Relaxed point defects in PdPt3P3As5 (R3)

Each is one defect in a periodic cell, named by the atoms that it adds and removes. Nearby atoms may have rearranged, and its site needn't be the most stable one. Unless it was free, the lattice is the bulk crystal's, which may come from another functional.

One interstitial Pt atom (As20P12Pd4Pt13, charge -1, atomic moments summing to 0.7 μB), relaxed in r2SCAN:
49
Lattice="0 0 -10.1541 0 -9.6876 -3.3847 -8.3897 4.8438 -3.3847" pbc="T T T"
P -5.325 -4.241 -14.855
As -4.194 -7.258 -13.999
As -8.368 -0.021 -14.023
Pt -2.046 -6.081 -13.499
Pt -6.232 -6.006 -13.504
Pt -6.258 1.139 -13.517
As -8.375 -4.848 -13.024
As -3.79 -0.424 -12.587
As -3.236 -4.281 -12.216
As -6.331 -2.338 -12.229
As -7.386 2.903 -12.17
P -2.075 -7.358 -11.462
P -5.124 -5.386 -11.456
P -6.327 -0.127 -11.448
Pt -2.018 -0.003 -11.256
As -8.388 -4.838 -10.647
Pd -4.178 -7.252 -10.229
Pt -0.069 -7.266 -10.141
Pt -6.235 -3.718 -10.12
Pt -2.017 -3.588 -10.113
Pt -4.412 0.031 -10.005
As -4.186 -2.41 -9.629
As -3.032 -5.478 -8.862
As -7.391 -1.879 -8.863
As -2.103 0.111 -8.801
As -7.237 1.772 -8.839
P -1.123 -6.57 -8.109
P -6.2 -4.955 -8.086
P -0.933 -2.987 -8.05
P -5.381 0.685 -8.007
As -4.183 -2.432 -7.253
Pt -2.027 -8.31 -6.86
Pt -4.233 -4.836 -6.757
Pd -0.012 -4.842 -6.849
Pt -6.244 -1.147 -6.758
Pd -8.1 -4.904 -6.712
Pt -2.051 -1.294 -6.729
As -4.187 -7.222 -6.264
As -8.368 0.008 -6.248
As -3.252 0.533 -5.493
As -6.254 2.539 -5.461
As -2.095 -4.704 -5.447
As -7.179 -3.078 -5.442
P -0.963 -7.692 -4.713
P -2.08 -2.52 -4.651
P -5.18 -0.57 -4.75
Pd -4.234 -2.51 -3.507
Pt -0.036 -2.424 -3.362
P -0.894 -1.905 -1.214

One interstitial As atom (As21P12Pd4Pt12, charge +1), loosely relaxed in r2SCAN:
49
Lattice="0 0 -10.1541 0 -9.6876 -3.3847 -8.3897 4.8438 -3.3847" pbc="T T T"
As -7.24 -3.099 -15.609
P -5.361 -4.174 -14.811
Pt -6.32 -5.941 -13.558
Pt -2.029 -6.165 -13.519
Pt -6.305 1.136 -13.423
As -3.267 -4.322 -12.199
As -6.3 -2.28 -12.179
As -3.053 -0.686 -12.195
As -7.479 2.958 -12.209
P -1.789 -7.511 -11.566
P -5.318 -5.178 -11.575
Pd -3.978 -7.033 -11.535
P -1.183 -1.808 -11.413
P -6.314 -0.11 -11.4
As -4.256 2.385 -10.664
As -0.018 -4.874 -10.586
Pt -0.026 -7.287 -10.075
Pt -6.297 -3.663 -10.082
Pt -2.079 -3.589 -10.093
Pt -4.309 -0.045 -10.138
As -4.222 -2.432 -9.598
As -2.09 0.021 -8.854
As -7.464 -1.868 -8.804
As -7.25 1.763 -8.841
As -2.889 -5.371 -8.591
P -5.409 0.582 -8.098
P -1.1 -6.654 -7.979
P -6.278 -4.909 -8.016
P -0.971 -2.987 -8.028
As -4.212 -2.418 -7.211
Pd -0.014 -4.842 -6.794
Pt -2.038 -8.46 -6.663
Pt -2.066 -1.303 -6.724
Pt -6.283 -1.156 -6.726
Pt -4.255 -4.803 -6.649
As -4.201 -7.258 -6.259
As -0.03 -0.001 -6.205
As -4.181 2.393 -5.948
As -2.106 -4.735 -5.4
As -3.204 0.34 -5.26
As -6.491 2.581 -5.249
P -0.947 -7.842 -4.657
P -2.094 -2.559 -4.642
P -5.223 -0.586 -4.623
As -0.002 -0.028 -3.818
Pd -4.194 -2.421 -3.421
Pt -0.083 -2.445 -3.341
As -0.007 -4.855 -2.827
Pd -0.008 -0.042 -0.067

One interstitial As atom (As21P12Pd4Pt12, charge +3), loosely relaxed in r2SCAN:
49
Lattice="0 0 -10.1541 0 -9.6876 -3.3847 -8.3897 4.8438 -3.3847" pbc="T T T"
P -5.402 -4.202 -14.833
As -4.157 -7.231 -13.985
As -8.376 0.004 -13.984
Pt -2.062 -6.101 -13.458
Pt -6.25 -5.967 -13.484
As -6.371 -2.559 -12.255
P -5.221 -0.629 -12.343
As -3.239 -4.31 -12.199
As -7.488 3.018 -12.24
P -2.101 -7.347 -11.413
P -5.136 -5.396 -11.423
P -1.106 -1.816 -11.383
As -6.534 0.821 -10.984
Pd -4.201 -7.237 -10.195
Pt -0.088 -7.255 -10.123
Pt -6.253 -3.7 -10.087
Pt -2.058 -3.562 -10.101
Pt -4.182 0.032 -10.05
As -4.182 -2.407 -9.6
As -3.059 -5.462 -8.824
As -7.456 -1.862 -8.847
As -2.076 0.144 -8.779
As -7.272 1.828 -8.712
P -1.173 -6.577 -8.053
P -6.303 -4.905 -8.04
P -0.998 -2.96 -8.035
P -5.349 0.684 -8.01
As -0.002 -9.673 -7.212
As -4.2 -2.404 -7.23
Pd -0.169 -4.854 -6.754
Pt -6.269 -1.128 -6.763
Pt -2.041 -8.349 -6.747
Pt -4.307 -4.798 -6.712
Pt -2.071 -1.269 -6.709
As -4.174 -7.187 -6.243
As -0.016 -0.001 -6.214
As -7.272 -3.046 -5.471
As -3.215 0.585 -5.462
As -2.192 -4.714 -5.374
As -6.307 2.592 -5.449
P -5.111 -0.546 -4.808
P -0.953 -7.76 -4.659
P -2.094 -2.512 -4.644
Pd -0.029 -9.653 -3.46
Pd -4.21 -2.474 -3.478
Pt -6.209 1.177 -3.433
Pt -0.1 -2.39 -3.279
As -0.016 -4.826 -2.823
As -2.884 -0.526 -2.011

One interstitial As atom (As21P12Pd4Pt12, charge +5), loosely relaxed in r2SCAN:
49
Lattice="0 0 -10.1541 0 -9.6876 -3.3847 -8.3897 4.8438 -3.3847" pbc="T T T"
As -7.232 -3.088 -15.573
P -5.328 -4.175 -14.799
Pt -2.038 -6.16 -13.498
Pt -6.246 -5.966 -13.504
Pt -6.296 1.124 -13.42
As -3.171 -4.247 -12.207
As -6.319 -2.29 -12.177
As -3.035 -0.661 -12.174
As -7.449 2.952 -12.177
Pd -4.2 -7.252 -11.745
P -1.799 -7.504 -11.609
P -5.214 -5.098 -11.586
P -1.157 -1.773 -11.386
P -6.319 -0.113 -11.408
As -4.196 2.401 -10.791
As -0.017 -4.861 -10.56
Pt -0.073 -7.274 -10.062
Pt -6.272 -3.694 -10.05
Pt -2.048 -3.564 -10.074
Pt -4.31 -0.024 -10.117
As -4.203 -2.426 -9.57
As -7.455 -1.887 -8.797
As -2.111 0.002 -8.816
As -7.327 1.792 -8.828
As -2.909 -5.371 -8.636
P -5.58 0.465 -8.198
P -1.11 -6.646 -7.972
P -6.294 -4.909 -7.977
P -0.948 -2.982 -7.999
As -4.199 -2.42 -7.181
As -8.389 4.829 -7.18
Pd -0.02 -4.853 -6.796
Pt -2.036 -8.435 -6.667
Pt -4.278 -4.81 -6.673
Pt -2.051 -1.31 -6.694
Pt -6.251 -1.144 -6.666
As -4.204 -7.257 -6.339
As -0.003 -0.005 -6.184
As -4.204 2.387 -6.072
As -2.114 -4.734 -5.402
As -3.19 0.343 -5.259
As -6.492 2.567 -5.25
P -0.945 -7.84 -4.647
P -2.091 -2.555 -4.629
P -5.203 -0.574 -4.594
Pd -4.197 -2.407 -3.413
Pt -0.095 -2.431 -3.322
As -0.002 -4.848 -2.797
Pd -0.002 -0.011 -0.031

One interstitial As atom (As21P12Pd4Pt12, charge -1), loosely relaxed in r2SCAN:
49
Lattice="0 0 -10.1541 0 -9.6876 -3.3847 -8.3897 4.8438 -3.3847" pbc="T T T"
As -7.249 -3.101 -15.59
P -5.365 -4.178 -14.809
Pt -2.026 -6.173 -13.517
Pt -6.291 -5.951 -13.545
Pt -6.316 1.13 -13.42
As -3.274 -4.345 -12.191
As -6.307 -2.289 -12.18
As -3.053 -0.685 -12.207
As -7.453 2.975 -12.211
P -1.838 -7.486 -11.548
P -5.312 -5.234 -11.53
Pd -4.05 -7.125 -11.411
P -1.176 -1.786 -11.428
P -6.312 -0.119 -11.409
As -4.221 2.391 -10.69
As -0.026 -4.869 -10.597
Pt -4.308 -0.043 -10.153
Pt -0.036 -7.282 -10.072
Pt -6.288 -3.666 -10.085
Pt -2.057 -3.56 -10.12
As -4.213 -2.425 -9.601
As -4.174 -7.261 -9.166
As -7.461 -1.873 -8.805
As -2.092 0.044 -8.85
As -7.251 1.757 -8.84
As -2.899 -5.308 -8.623
P -5.414 0.575 -8.116
P -1.122 -6.624 -7.982
P -6.286 -4.917 -8.011
P -0.949 -2.981 -8.045
As -4.205 -2.396 -7.214
As -8.381 4.815 -7.225
Pd -0.008 -4.841 -6.795
Pt -2.028 -8.467 -6.656
Pt -2.057 -1.314 -6.73
Pt -6.283 -1.157 -6.729
Pt -4.255 -4.777 -6.647
As -4.205 -7.249 -6.367
As -0.012 -0.011 -6.23
As -2.108 -4.755 -5.406
As -3.171 0.33 -5.279
As -6.51 2.559 -5.274
P -0.943 -7.84 -4.654
P -2.106 -2.574 -4.649
P -5.198 -0.59 -4.63
Pd -4.204 -2.435 -3.413
Pt -0.104 -2.433 -3.344
As -0.015 -4.853 -2.838
Pd -0.012 -0.028 -0.058

One interstitial As atom (As21P12Pd4Pt12, charge +2, atomic moments summing to 0.7 μB), loosely relaxed in r2SCAN:
49
Lattice="0 0 -10.1541 0 -9.6876 -3.3847 -8.3897 4.8438 -3.3847" pbc="T T T"
P -5.351 -4.165 -14.816
Pt -6.305 -5.934 -13.566
Pt -2.029 -6.167 -13.499
Pt -6.303 1.136 -13.415
As -3.262 -4.307 -12.201
As -6.31 -2.279 -12.178
As -3.047 -0.683 -12.191
As -7.483 2.952 -12.207
P -1.808 -7.526 -11.569
Pd -4.038 -7.085 -11.552
P -5.316 -5.169 -11.574
P -1.182 -1.806 -11.409
P -6.313 -0.111 -11.398
As -4.24 2.396 -10.687
As -0.018 -4.87 -10.581
Pt -0.044 -7.284 -10.08
Pt -6.292 -3.66 -10.079
Pt -2.077 -3.59 -10.096
Pt -4.297 -0.033 -10.138
As -4.218 -2.427 -9.596
As -2.085 0.007 -8.853
As -7.455 -1.866 -8.794
As -7.265 1.782 -8.848
As -2.898 -5.383 -8.612
P -5.442 0.572 -8.138
P -1.097 -6.659 -7.98
P -6.279 -4.904 -8.015
P -0.973 -2.995 -8.024
As -4.201 -2.418 -7.209
As -8.388 4.823 -7.201
Pd -0.012 -4.848 -6.792
Pt -2.035 -8.455 -6.657
Pt -4.256 -4.807 -6.659
Pt -2.056 -1.307 -6.72
Pt -6.255 -1.139 -6.703
As -4.198 -7.256 -6.265
As -0.021 0.001 -6.208
As -4.202 2.37 -5.952
As -7.232 -3.09 -5.457
As -2.106 -4.741 -5.398
As -3.19 0.331 -5.248
As -6.503 2.584 -5.238
P -0.942 -7.833 -4.65
P -2.093 -2.563 -4.643
P -5.213 -0.581 -4.609
Pd -4.198 -2.421 -3.418
Pt -0.085 -2.439 -3.341
As -0.001 -4.852 -2.819
Pd -0.006 -0.037 -0.067

One interstitial As atom (As21P12Pd4Pt12, charge +4, atomic moments summing to 0.7 μB), loosely relaxed in r2SCAN:
49
Lattice="0 0 -10.1541 0 -9.6876 -3.3847 -8.3897 4.8438 -3.3847" pbc="T T T"
As -7.243 -3.097 -15.561
P -5.336 -4.177 -14.797
Pt -2.03 -6.152 -13.519
Pt -6.243 -5.969 -13.497
Pt -6.294 1.126 -13.422
As -3.168 -4.239 -12.225
As -6.318 -2.288 -12.183
As -3.035 -0.668 -12.18
As -7.447 2.954 -12.172
Pd -4.216 -7.222 -11.706
P -1.834 -7.473 -11.596
P -5.202 -5.091 -11.586
P -1.155 -1.772 -11.387
P -6.317 -0.117 -11.408
As -4.194 2.388 -10.768
As -0.014 -4.864 -10.567
Pt -0.069 -7.279 -10.063
Pt -6.267 -3.694 -10.054
Pt -2.046 -3.561 -10.078
Pt -4.309 -0.036 -10.133
As -4.201 -2.427 -9.576
As -7.463 -1.892 -8.802
As -2.119 0.025 -8.816
As -7.295 1.764 -8.818
As -2.907 -5.371 -8.631
P -5.539 0.457 -8.158
P -1.115 -6.645 -7.973
P -6.295 -4.904 -7.977
P -0.951 -2.978 -8.005
As -4.203 -2.422 -7.188
As -8.385 4.827 -7.185
Pd -0.019 -4.85 -6.8
Pt -2.039 -8.446 -6.668
Pt -4.273 -4.81 -6.669
Pt -2.056 -1.303 -6.699
Pt -6.281 -1.183 -6.68
As -4.204 -7.259 -6.32
As -0.003 -0.008 -6.187
As -4.203 2.388 -6.055
As -2.11 -4.726 -5.408
As -3.197 0.35 -5.266
As -6.491 2.574 -5.247
P -0.951 -7.844 -4.652
P -2.086 -2.551 -4.635
P -5.213 -0.576 -4.611
Pd -4.194 -2.401 -3.419
Pt -0.085 -2.434 -3.326
As -0.001 -4.854 -2.806
Pd -0.007 -0.009 -0.022

One interstitial P atom (As20P13Pd4Pt12, charge +1), loosely relaxed in r2SCAN:
49
Lattice="0 0 -10.1541 0 -9.6876 -3.3847 -8.3897 4.8438 -3.3847" pbc="T T T"
P -5.393 -4.222 -14.85
As -8.386 -0.018 -14.024
Pt -2.049 -6.142 -13.495
Pt -6.241 -5.984 -13.528
Pd -4.479 -2.472 -13.545
Pt -6.26 1.14 -13.494
As -8.37 -4.829 -13.027
As -3.274 -4.313 -12.273
As -7.422 2.972 -12.264
As -3.027 -0.63 -12.203
As -6.435 -2.334 -12.141
P -2.104 -7.379 -11.46
P -5.162 -5.381 -11.469
P -6.285 -0.124 -11.447
As -4.19 2.406 -10.619
Pd -4.199 -7.249 -10.255
Pd -8.364 -0.04 -10.266
Pt -2.065 -3.586 -10.185
Pt -0.118 -7.269 -10.125
Pt -6.268 -3.711 -10.098
Pt -4.272 -0.008 -10.12
As -4.198 -2.435 -9.647
As -3.047 -5.493 -8.866
As -2.101 0.129 -8.895
As -7.119 1.74 -8.881
As -7.428 -1.9 -8.845
P -0.91 -3.009 -8.189
P -1.157 -6.614 -8.08
P -6.277 -4.961 -8.047
P -5.281 0.622 -8.05
As -4.168 -2.458 -7.267
As -8.368 4.813 -7.227
Pt -1.977 -1.313 -6.889
Pt -6.226 -1.167 -6.761
Pt -2.028 -8.37 -6.726
Pt -4.267 -4.855 -6.737
Pt -8.291 2.373 -6.736
As -8.35 -0.03 -6.243
As -2.097 -4.941 -5.519
As -7.254 -3.086 -5.475
As -3.228 0.585 -5.454
As -6.233 2.539 -5.418
P -1.403 -2.836 -5.102
P -0.933 -7.818 -4.676
P -5.234 -0.515 -4.69
P -2.807 -1.519 -4.439
As -4.199 2.418 -2.844
P -1.134 -1.802 -1.343
Pd -0.007 -0.01 -0.089

One interstitial P atom (As20P13Pd4Pt12, charge +3), loosely relaxed in r2SCAN:
49
Lattice="0 0 -10.1541 0 -9.6876 -3.3847 -8.3897 4.8438 -3.3847" pbc="T T T"
P -5.423 -4.263 -14.849
Pt -2.122 -6.1 -13.461
Pt -6.267 -6.002 -13.495
Pt -6.28 1.157 -13.53
As -6.333 -2.28 -12.23
As -7.452 2.972 -12.232
As -3.309 -4.239 -12.064
P -2.106 -7.371 -11.453
P -6.246 -0.084 -11.492
P -5.196 -5.396 -11.437
P -1.126 -1.74 -11.428
As -0.003 -4.824 -10.656
As -4.231 2.387 -10.619
Pd -8.303 0.055 -10.282
Pt -0.066 -7.252 -10.188
Pd -4.213 -7.238 -10.242
Pt -6.265 -3.677 -10.122
Pt -2.039 -3.534 -10.09
Pt -4.255 0.009 -10.13
As -0.011 -9.663 -9.646
As -4.204 -2.393 -9.619
As -3.043 -5.481 -8.891
As -7.407 -1.845 -8.856
As -2.114 0.113 -8.835
As -7.249 1.782 -8.841
P -1.121 -6.611 -8.173
P -6.317 -4.942 -8.096
P -5.352 0.673 -8.071
P -0.947 -2.937 -8.049
As -0.004 -9.648 -7.258
As -4.216 -2.402 -7.251
Pd -8.383 -4.813 -6.824
Pt -4.344 -4.837 -6.791
Pt -6.252 -1.106 -6.75
Pt -2.065 -8.384 -6.747
Pt -2.077 -1.265 -6.735
As -1.924 -5.622 -5.943
As -7.253 -3.003 -5.498
As -3.262 0.589 -5.467
As -6.321 2.549 -5.475
P -0.912 -7.811 -4.654
P -5.171 -0.477 -4.692
P -2.073 -2.323 -4.638
P -3.164 -4.189 -4.487
Pt -0.091 -2.381 -3.351
Pd -4.227 -2.273 -3.411
As -0.029 -4.805 -2.884
As -4.262 2.42 -2.87
As -3 -0.583 -2.041

One interstitial P atom (As20P13Pd4Pt12, charge -1), loosely relaxed in r2SCAN:
49
Lattice="0 0 -10.1541 0 -9.6876 -3.3847 -8.3897 4.8438 -3.3847" pbc="T T T"
As -7.248 -3.108 -15.587
P -5.352 -4.172 -14.81
Pt -6.254 -5.951 -13.531
Pt -6.319 1.129 -13.42
As -3.252 -4.304 -12.236
As -6.302 -2.298 -12.192
As -3.042 -0.677 -12.203
As -7.45 2.98 -12.203
P -1.921 -7.399 -11.519
P -5.221 -5.27 -11.524
P -1.163 -1.787 -11.425
P -6.317 -0.128 -11.417
As -4.193 2.406 -10.681
As -0.027 -4.865 -10.603
Pt -4.311 -0.041 -10.154
Pt -0.047 -7.277 -10.089
Pt -6.263 -3.686 -10.1
Pt -2.064 -3.566 -10.129
As -4.205 -2.425 -9.606
As -8.388 4.84 -9.615
P -4.187 -7.246 -9.07
As -7.462 -1.892 -8.821
As -2.104 0.106 -8.836
As -7.257 1.748 -8.847
As -2.935 -5.359 -8.657
P -5.478 0.499 -8.142
P -1.133 -6.635 -8.002
P -6.276 -4.916 -8.018
P -0.957 -2.964 -8.048
Pd -4.194 2.365 -7.859
As -4.196 -2.395 -7.217
As -8.369 4.815 -7.227
Pd -0.024 -4.838 -6.819
Pt -2.023 -8.469 -6.654
Pt -4.245 -4.778 -6.661
Pt -2.059 -1.279 -6.73
Pt -6.287 -1.18 -6.723
As -4.206 -7.253 -6.383
As -2.097 -4.74 -5.424
As -3.184 0.399 -5.288
As -6.456 2.556 -5.276
P -2.093 -2.556 -4.659
P -0.942 -7.84 -4.645
P -5.195 -0.575 -4.639
Pt -2.019 -6.149 -3.371
Pd -4.193 -2.414 -3.424
Pt -0.083 -2.434 -3.346
As -0.005 -4.852 -2.841
Pd -0.018 -0.023 -0.05

Pd in place of one As atom (As19P12Pd5Pt12, charge -3), loosely relaxed in r2SCAN:
48
Lattice="0 0 -10.1541 0 -9.6876 -3.3847 -8.3897 4.8438 -3.3847" pbc="T T T"
As -7.262 -3.095 -15.594
P -5.364 -4.185 -14.827
Pt -2.054 -6.162 -13.499
Pt -6.256 -5.971 -13.451
Pt -6.296 1.142 -13.503
As -8.379 -4.826 -12.626
As -3.216 -4.304 -12.23
As -6.283 -2.319 -12.224
As -7.452 2.994 -12.213
P -6.284 -0.122 -11.459
P -2.072 -7.393 -11.436
P -5.118 -5.379 -11.429
As 0 -4.886 -10.633
As -4.22 2.437 -10.631
Pd -4.184 -7.27 -10.225
Pt -0.073 -7.285 -10.086
Pt -6.117 -3.657 -10.127
Pt -1.999 -3.553 -10.141
Pt -4.251 0.024 -10.129
As -4.099 -2.377 -9.649
As -7.417 -1.871 -8.871
As -3.033 -5.478 -8.85
As -2.076 0.11 -8.837
As -7.245 1.759 -8.84
P -6.296 -4.958 -8.147
P -0.934 -2.953 -8.056
P -5.339 0.655 -8.068
P -1.158 -6.627 -8.038
As -4.17 -2.412 -7.285
Pd -0.003 -4.835 -6.846
Pt -6.24 -1.173 -6.752
Pt -2.216 -8.307 -6.744
Pt -4.313 -4.819 -6.748
Pt -2.045 -1.288 -6.688
As -8.384 -0.105 -6.246
As -2.14 -4.738 -5.468
As -6.328 2.509 -5.485
As -3.259 0.548 -5.443
P -0.957 -7.811 -4.777
P -2.072 -2.548 -4.673
P -5.157 -0.538 -4.696
Pd -0.001 -9.672 -3.527
Pd -4.2 -2.402 -3.465
Pt -0.1 -2.602 -3.385
Pd -0.033 0.007 -3.371
As -4.304 2.481 -2.85
As -3.053 -0.619 -2.11
P -1.133 -1.747 -1.416

Pd in place of one As atom (As19P12Pd5Pt12, charge -4, atomic moments summing to 0.8 μB), loosely relaxed in r2SCAN:
48
Lattice="0 0 -10.1541 0 -9.6876 -3.3847 -8.3897 4.8438 -3.3847" pbc="T T T"
As -7.259 -3.098 -15.592
P -5.366 -4.187 -14.826
As -4.213 -7.243 -14.023
Pt -2.054 -6.16 -13.504
Pt -6.255 -5.977 -13.466
Pt -6.298 1.144 -13.509
As -3.218 -4.301 -12.228
As -6.285 -2.323 -12.218
As -7.452 2.992 -12.21
P -6.278 -0.118 -11.459
P -2.073 -7.399 -11.437
P -5.121 -5.37 -11.436
As -0.003 -4.891 -10.618
Pt -0.078 -7.299 -10.087
Pt -6.118 -3.643 -10.114
Pt -1.998 -3.541 -10.143
Pt -4.238 0.033 -10.132
As -4.101 -2.364 -9.653
As -3.033 -5.477 -8.854
As -7.42 -1.875 -8.872
As -2.075 0.104 -8.83
As -7.247 1.76 -8.848
P -6.304 -4.956 -8.151
P -0.931 -2.954 -8.055
P -5.341 0.653 -8.072
P -1.155 -6.627 -8.041
As -4.177 -2.41 -7.286
Pd -8.38 -4.832 -6.898
Pt -4.316 -4.818 -6.751
Pd -0.003 -4.837 -6.846
Pt -6.248 -1.169 -6.752
Pd -4.19 2.418 -6.841
Pt -2.204 -8.295 -6.739
Pt -2.052 -1.291 -6.697
As -8.388 -0.103 -6.235
As -0.002 -0.002 -5.851
As -2.142 -4.743 -5.469
As -6.333 2.514 -5.49
As -3.255 0.551 -5.442
P -0.949 -7.813 -4.769
P -2.073 -2.549 -4.678
P -5.156 -0.537 -4.697
Pd -4.202 -2.401 -3.462
Pt -0.103 -2.608 -3.388
Pd -0.028 -0.013 -3.352
As -4.301 2.483 -2.855
As -3.044 -0.616 -2.115
P -1.124 -1.744 -1.418

Pd in place of one P atom (As20P11Pd5Pt12, charge -1), relaxed in r2SCAN:
48
Lattice="0 0 -10.1541 0 -9.6876 -3.3847 -8.3897 4.8438 -3.3847" pbc="T T T"
P -5.372 -4.155 -14.818
As -4.182 -7.234 -14.022
As -8.382 0.015 -14.022
Pt -2.056 -6.093 -13.507
Pt -6.243 -5.963 -13.514
Pd -4.375 -2.407 -13.517
Pt -6.242 1.154 -13.497
As -3.236 -4.251 -12.253
As -6.402 -2.282 -12.185
As -7.42 2.985 -12.243
P -2.106 -7.335 -11.459
P -5.143 -5.348 -11.461
P -1.132 -1.738 -11.445
P -6.29 -0.097 -11.435
Pd -4.181 -7.239 -10.233
Pt -0.11 -7.236 -10.128
Pt -6.279 -3.671 -10.12
Pt -2.042 -3.541 -10.145
Pt -4.264 0.04 -10.148
As -0.006 -9.671 -9.651
As -4.197 -2.397 -9.651
As -2.11 0.177 -8.928
As -3.031 -5.47 -8.848
As -7.445 -1.854 -8.846
As -7.229 1.801 -8.829
P -1.169 -6.583 -8.061
P -6.284 -4.936 -8.062
P -0.943 -2.931 -8.107
P -5.337 0.687 -8.07
As -4.162 -2.396 -7.267
Pd -0.004 -4.811 -6.852
Pt -2.03 -1.217 -6.916
Pt -4.27 -4.812 -6.755
Pt -2.043 -8.4 -6.748
Pt -6.234 -1.127 -6.749
Pt -8.348 2.445 -6.662
As -4.178 -7.238 -6.246
As -8.364 0.022 -6.245
As -7.246 -3.052 -5.469
As -3.211 0.489 -5.476
As -2.093 -4.616 -5.417
As -6.23 2.569 -5.426
P -0.969 -7.762 -4.689
P -5.15 -0.554 -4.676
Pd -2.172 -2.401 -4.626
As -0.001 -0.003 -3.873
Pd -0.005 -9.643 -3.479
As -3.03 -0.654 -2.109

Pt in place of one As atom (As19P12Pd4Pt13, charge -3), loosely relaxed in r2SCAN:
48
Lattice="0 0 -10.1541 0 -9.6876 -3.3847 -8.3897 4.8438 -3.3847" pbc="T T T"
As -7.256 -3.094 -15.594
P -5.359 -4.186 -14.821
Pt -2.058 -6.161 -13.497
Pt -6.294 1.142 -13.5
Pt -6.256 -5.973 -13.446
As -8.38 -4.831 -12.675
As -3.216 -4.3 -12.225
As -6.283 -2.312 -12.224
As -7.45 2.993 -12.211
P -6.283 -0.12 -11.453
P -2.073 -7.391 -11.436
P -5.117 -5.377 -11.426
As -0.003 -4.882 -10.626
As -4.22 2.435 -10.626
Pd -4.183 -7.27 -10.225
Pt -0.071 -7.284 -10.087
Pt -6.139 -3.655 -10.125
Pt -2.004 -3.548 -10.136
Pt -4.25 0.019 -10.127
As -4.115 -2.384 -9.645
As -7.42 -1.866 -8.862
As -3.037 -5.476 -8.849
As -2.075 0.11 -8.837
As -7.238 1.75 -8.837
P -6.29 -4.954 -8.134
P -0.933 -2.955 -8.054
P -5.334 0.648 -8.063
P -1.157 -6.613 -8.038
As -4.173 -2.41 -7.277
Pd -8.389 -4.824 -6.913
Pd -0.001 -4.832 -6.841
Pt -2.212 -8.289 -6.737
Pt -4.312 -4.818 -6.745
Pt -2.043 -1.291 -6.684
Pt -6.24 -1.168 -6.748
As -8.387 -0.11 -6.237
As -2.141 -4.741 -5.466
As -6.321 2.51 -5.481
As -3.256 0.555 -5.439
P -0.958 -7.803 -4.766
P -2.068 -2.556 -4.667
P -5.152 -0.535 -4.691
Pd -4.199 -2.4 -3.462
Pt -0.058 -0.027 -3.486
Pt -0.086 -2.622 -3.379
As -4.302 2.481 -2.844
As -3.057 -0.618 -2.112
P -1.128 -1.743 -1.419

Pt in place of one As atom (As19P12Pd4Pt13, charge -2, atomic moments summing to 0.8 μB), loosely relaxed in r2SCAN:
48
Lattice="0 0 -10.1541 0 -9.6876 -3.3847 -8.3897 4.8438 -3.3847" pbc="T T T"
As -7.249 -3.1 -15.595
P -5.354 -4.193 -14.823
Pt -2.057 -6.159 -13.494
Pt -6.253 -5.977 -13.457
Pt -6.281 1.142 -13.503
As -8.38 -4.827 -12.699
As -3.22 -4.301 -12.226
As -6.285 -2.294 -12.225
As -7.446 2.992 -12.219
P -2.072 -7.387 -11.435
P -5.126 -5.364 -11.429
P -6.286 -0.107 -11.448
As 0 -4.871 -10.623
As -4.211 2.43 -10.626
Pd -4.192 -7.262 -10.226
Pt -0.069 -7.276 -10.089
Pt -6.145 -3.623 -10.127
Pt -2.014 -3.551 -10.129
Pt -4.253 0.019 -10.122
As -4.118 -2.381 -9.631
As -3.039 -5.479 -8.852
As -7.428 -1.858 -8.856
As -2.075 0.111 -8.831
As -7.247 1.753 -8.832
P -6.287 -4.952 -8.136
P -0.935 -2.948 -8.055
P -5.343 0.651 -8.057
P -1.159 -6.603 -8.048
As -4.176 -2.411 -7.267
Pt -4.298 -4.829 -6.751
Pd -0.004 -4.827 -6.843
Pt -2.169 -8.327 -6.743
Pt -2.046 -1.289 -6.682
Pt -6.244 -1.168 -6.74
As -8.386 -0.105 -6.234
As -2.136 -4.739 -5.463
As -6.333 2.508 -5.489
As -3.259 0.557 -5.447
P -0.953 -7.803 -4.743
P -2.093 -2.558 -4.668
P -5.155 -0.538 -4.689
Pd 0 -9.675 -3.527
Pd -4.208 -2.405 -3.463
Pt 0 -0.047 -3.529
Pt -0.127 -2.619 -3.376
As -4.274 2.463 -2.848
As -3.063 -0.63 -2.096
P -1.14 -1.758 -1.402

As in place of one Pd atom (As21P12Pd3Pt12, charge +1), relaxed in r2SCAN:
48
Lattice="0 0 -10.1541 0 -9.6876 -3.3847 -8.3897 4.8438 -3.3847" pbc="T T T"
P -5.349 -4.177 -14.845
Pt -2.063 -6.126 -13.516
Pt -6.243 -5.993 -13.513
Pt -6.256 1.124 -13.52
As -3.248 -4.304 -12.25
As -6.305 -2.312 -12.243
As -7.389 2.921 -12.211
P -2.1 -7.391 -11.461
P -5.141 -5.399 -11.469
P -6.285 -0.128 -11.473
As -0.002 -4.853 -10.645
As -4.196 2.414 -10.646
Pd -4.2 -7.258 -10.241
Pt -6.247 -3.718 -10.156
Pt -0.078 -7.257 -10.135
Pt -2.063 -3.57 -10.149
Pt -4.284 0.001 -10.144
As -0.004 -9.682 -9.648
As -4.198 -2.422 -9.647
As -3.041 -5.498 -8.862
As -7.421 -1.89 -8.858
As -7.227 1.766 -8.859
As -2.185 0.104 -8.802
P -1.152 -6.605 -8.088
P -6.208 -4.971 -8.145
P -0.95 -2.953 -8.086
P -5.337 0.662 -8.079
As -4.189 -2.43 -7.257
As -8.383 4.83 -7.272
Pd -0.004 -4.839 -6.856
Pt -2.05 -8.406 -6.782
Pt -4.272 -4.848 -6.753
Pt -6.226 -1.136 -6.753
Pt -2.07 -1.275 -6.73
As -8.388 0.002 -6.263
As -2.117 -4.724 -5.461
As -3.245 0.548 -5.476
As -6.305 2.526 -5.475
As -7.187 -3.002 -5.431
P -0.987 -7.762 -4.74
P -2.096 -2.543 -4.694
P -5.136 -0.553 -4.689
As 0.001 -9.681 -3.496
Pd -4.199 -2.422 -3.47
Pt -0.074 -2.433 -3.388
As -4.192 2.418 -2.877
As -3.042 -0.652 -2.103
P -1.21 -1.83 -1.372
